Relaxed structures: Fm-3m TaC(100) on F-43m ZnSe(110)

9 cells of TaC(100) on 4 of ZnSe(110), with [01-2] along [1-1-1]; the film is strained by +3.5% and −2.5% in the plane and +0.0% along its normal. The learned potential PET-MAD placed the film on the substrate, for up to three pairs of terminations. DFT then relaxed up to 6 Å on each side of the interface, with the rest of the substrate held and the rest of the film rigid, and the same atoms of each slab alone.

The interface (54 C, 40 Se, 54 Ta and 40 Zn atoms), relaxed in r2SCAN+rVV10:
188
Lattice="7.9828 5.6447 0 -7.9828 5.6447 0 0 0 44.8" pbc="T T F"
Se -3.995 4.356 6.539
Se -0.003 4.356 6.539
Se 3.988 4.356 6.539
Se -0.003 10.001 6.539
Zn -2 3.236 7.171
Zn 1.991 3.236 7.171
Zn -2 8.88 7.171
Zn 1.991 8.88 7.171
Zn -3.991 5.633 8.607
Zn 0.001 5.633 8.607
Zn 3.992 5.633 8.607
Zn 0.001 11.277 8.607
Se -5.988 7.052 8.709
Se -1.996 7.052 8.709
Se 1.995 7.052 8.709
Se 5.987 7.052 8.709
Zn -1.994 2.833 10.707
Zn 1.997 2.833 10.707
Se -3.991 4.252 10.664
Se 0 4.252 10.664
Se 3.992 4.252 10.664
Zn -1.994 8.478 10.707
Zn 1.997 8.478 10.707
Se 0 9.897 10.664
Zn 0 0 12.677
Se -1.996 1.411 12.677
Se 1.996 1.411 12.677
Zn -3.991 5.645 12.677
Zn 0 5.645 12.677
Zn 3.991 5.645 12.677
Se -1.996 7.056 12.677
Se 1.996 7.056 12.677
Zn -1.996 2.822 14.673
Zn 1.996 2.822 14.673
Se -3.991 4.234 14.673
Se 0 4.234 14.673
Se 3.991 4.233 14.673
Zn -1.996 8.467 14.673
Zn 1.996 8.467 14.673
Se 0 9.878 14.673
Zn 0 0 16.668
Se -1.996 1.411 16.668
Se 1.996 1.411 16.668
Zn -3.991 5.645 16.668
Zn 0 5.645 16.668
Zn 3.991 5.645 16.668
Se -1.996 7.056 16.668
Se 1.996 7.056 16.668
Zn -1.996 2.822 18.664
Zn 1.996 2.822 18.664
Se -3.991 4.234 18.664
Se 0 4.234 18.664
Se 3.991 4.233 18.664
Zn -1.996 8.467 18.664
Zn 1.996 8.467 18.664
Se 0 9.878 18.664
Zn 0.021 5.673 20.633
Se -5.988 6.994 20.605
Se -1.989 7.047 20.647
Se 5.98 7.031 20.632
Zn -3.977 5.621 20.691
Zn 3.989 5.623 20.674
Se 2.012 7.067 20.651
Zn -0.018 11.249 20.707
Zn 2.007 2.796 22.531
Zn -1.978 2.923 22.51
Se 0.052 4.201 22.558
Zn 1.991 8.495 22.629
Se -4.015 4.231 22.716
Se 4.016 4.176 22.656
Zn -1.991 8.434 22.654
Se -0.015 9.867 22.764
Se -1.954 1.578 24.5
Zn 4.088 5.751 24.522
Se -1.968 6.822 24.495
Se 2.02 6.949 24.491
Se 2.004 1.49 24.578
Zn 0.065 5.521 24.619
Zn -4.097 5.679 24.732
Zn 7.851 5.72 24.717
C 6.995 5.259 26.981
C -1.897 4.023 27.1
C 2.535 4.635 27.076
C -4.537 5.88 27.061
C 1.652 9.046 27.123
Ta -1.474 1.861 27.222
C 0.721 2.162 27.209
Ta 2.939 2.456 27.225
Ta -2.335 6.243 27.228
C -0.113 6.546 27.156
Ta 2.092 6.879 27.219
C 4.294 7.167 27.17
C -2.804 8.43 27.16
Ta -4.099 3.696 27.293
Ta 0.333 4.33 27.273
Ta 4.758 4.93 27.275
Ta -6.761 5.571 27.286
Ta -0.563 8.712 27.291
C -1.462 1.83 29.376
Ta 0.749 2.135 29.414
C 2.972 2.456 29.355
C -4.111 3.71 29.361
Ta -1.889 4.015 29.404
C 0.32 4.339 29.359
Ta 2.539 4.654 29.4
C 4.752 4.957 29.354
Ta 6.972 5.298 29.39
C -6.77 5.579 29.365
Ta -4.531 5.908 29.393
C -2.331 6.212 29.365
Ta -0.119 6.518 29.405
C 2.093 6.84 29.378
Ta 4.306 7.145 29.409
Ta -2.803 8.399 29.404
C -0.569 8.731 29.361
Ta 1.655 9.028 29.408
Ta -1.457 1.82 31.577
C 0.758 2.14 31.63
Ta 2.976 2.443 31.567
Ta -4.12 3.705 31.575
C -1.9 4.022 31.625
Ta 0.314 4.337 31.592
C 2.535 4.645 31.62
Ta 4.753 4.962 31.581
C 6.97 5.272 31.608
Ta -6.775 5.593 31.567
C -4.563 5.9 31.615
Ta -2.347 6.221 31.572
C -0.126 6.529 31.628
Ta 2.095 6.845 31.581
C 4.31 7.154 31.629
C -2.786 8.413 31.625
Ta -0.567 8.719 31.566
C 1.65 9.039 31.627
C -1.456 1.824 33.826
Ta 0.761 2.138 33.826
C 2.978 2.451 33.826
C -4.117 3.705 33.826
Ta -1.9 4.019 33.826
C 0.318 4.333 33.826
Ta 2.535 4.646 33.826
C 4.753 4.96 33.826
Ta 6.97 5.273 33.826
C -6.778 5.587 33.826
Ta -4.561 5.901 33.826
C -2.343 6.214 33.826
Ta -0.126 6.528 33.826
C 2.091 6.841 33.826
Ta 4.309 7.155 33.826
Ta -2.787 8.409 33.826
C -0.569 8.723 33.826
Ta 1.648 9.037 33.826
Ta -1.456 1.824 35.995
Ta 2.979 2.451 35.995
Ta -4.117 3.706 35.995
Ta 0.318 4.333 35.995
Ta 4.753 4.96 35.995
Ta -6.778 5.587 35.995
Ta -2.343 6.214 35.995
Ta 2.092 6.841 35.995
Ta -0.569 8.723 35.995
C 0.76 2.136 36.071
C -1.901 4.018 36.071
C 2.534 4.645 36.071
C 6.969 5.272 36.071
C -4.562 5.899 36.071
C -0.127 6.527 36.071
C 4.308 7.154 36.071
C -2.788 8.408 36.071
C 1.647 9.035 36.071
Ta 0.764 2.14 38.127
Ta -1.897 4.022 38.127
Ta 2.538 4.649 38.127
Ta 6.973 5.276 38.127
Ta -4.558 5.904 38.127
Ta -0.123 6.531 38.127
Ta 4.312 7.158 38.127
Ta -2.784 8.412 38.127
Ta 1.651 9.039 38.127
C -1.453 1.825 38.342
C 2.982 2.452 38.342
C -4.114 3.706 38.342
C 0.321 4.333 38.342
C 4.756 4.961 38.342
C -6.775 5.588 38.342
C -2.34 6.215 38.342
C 2.095 6.842 38.342
C -0.566 8.724 38.342

The strained slab of Fm-3m TaC(100) alone (54 C and 54 Ta atoms), relaxed in r2SCAN+rVV10:
108
Lattice="7.9828 5.6447 0 -7.9828 5.6447 0 0 0 25.6" pbc="T T F"
C 0.767 2.087 7.175
C -1.894 3.969 7.175
C 2.541 4.596 7.175
C 6.976 5.223 7.175
C -4.555 5.851 7.175
C -0.12 6.478 7.175
C 4.315 7.105 7.175
C -2.781 8.359 7.175
C 1.654 8.987 7.175
Ta -1.451 1.774 7.377
Ta 2.984 2.401 7.377
Ta -4.112 3.656 7.377
Ta 0.323 4.283 7.377
Ta 4.758 4.91 7.377
Ta -6.772 5.537 7.377
Ta -2.338 6.164 7.377
Ta 2.097 6.792 7.377
Ta -0.564 8.673 7.377
C -1.451 1.774 9.442
C 2.984 2.401 9.442
C -4.112 3.656 9.442
C 0.323 4.283 9.442
C 4.758 4.91 9.442
C -6.773 5.537 9.442
C -2.338 6.164 9.442
C 2.097 6.792 9.442
C -0.564 8.673 9.442
Ta 0.767 2.088 9.505
Ta -1.894 3.97 9.505
Ta 2.541 4.597 9.505
Ta 6.976 5.224 9.505
Ta -4.555 5.851 9.505
Ta -0.12 6.478 9.505
Ta 4.315 7.105 9.505
Ta -2.781 8.36 9.505
Ta 1.654 8.987 9.505
Ta -1.45 1.776 11.657
C 0.768 2.09 11.709
Ta 2.985 2.403 11.657
Ta -4.111 3.658 11.657
C -1.893 3.971 11.709
Ta 0.324 4.285 11.657
C 2.541 4.598 11.709
Ta 4.759 4.912 11.657
C 6.976 5.226 11.709
Ta -6.772 5.539 11.657
C -4.554 5.853 11.709
Ta -2.337 6.166 11.657
C -0.119 6.48 11.709
Ta 2.098 6.794 11.657
C 4.315 7.107 11.709
C -2.78 8.361 11.709
Ta -0.563 8.675 11.657
C 1.655 8.989 11.709
C -1.45 1.774 13.907
Ta 0.767 2.087 13.907
C 2.984 2.401 13.907
C -4.111 3.655 13.907
Ta -1.894 3.969 13.907
C 0.324 4.282 13.907
Ta 2.541 4.596 13.907
C 4.758 4.91 13.907
Ta 6.976 5.223 13.907
C -6.772 5.537 13.907
Ta -4.555 5.851 13.907
C -2.337 6.164 13.907
Ta -0.12 6.478 13.907
C 2.097 6.791 13.907
Ta 4.315 7.105 13.907
Ta -2.781 8.359 13.907
C -0.563 8.673 13.907
Ta 1.654 8.987 13.907
Ta -1.45 1.774 16.076
Ta 2.985 2.401 16.076
Ta -4.111 3.655 16.076
Ta 0.323 4.283 16.076
Ta 4.758 4.91 16.076
Ta -6.772 5.537 16.076
Ta -2.337 6.164 16.076
Ta 2.097 6.791 16.076
Ta -0.563 8.673 16.076
C 0.766 2.086 16.152
C -1.895 3.968 16.152
C 2.54 4.595 16.152
C 6.974 5.222 16.152
C -4.556 5.849 16.152
C -0.121 6.477 16.152
C 4.314 7.104 16.152
C -2.782 8.358 16.152
C 1.653 8.985 16.152
Ta 0.77 2.09 18.208
Ta -1.891 3.972 18.208
Ta 2.544 4.599 18.208
Ta 6.979 5.226 18.208
Ta -4.552 5.853 18.208
Ta -0.117 6.481 18.208
Ta 4.318 7.108 18.208
Ta -2.778 8.362 18.208
Ta 1.657 8.989 18.208
C -1.447 1.775 18.423
C 2.988 2.402 18.423
C -4.108 3.656 18.423
C 0.327 4.283 18.423
C 4.762 4.911 18.423
C -6.769 5.538 18.423
C -2.334 6.165 18.423
C 2.101 6.792 18.423
C -0.56 8.674 18.423
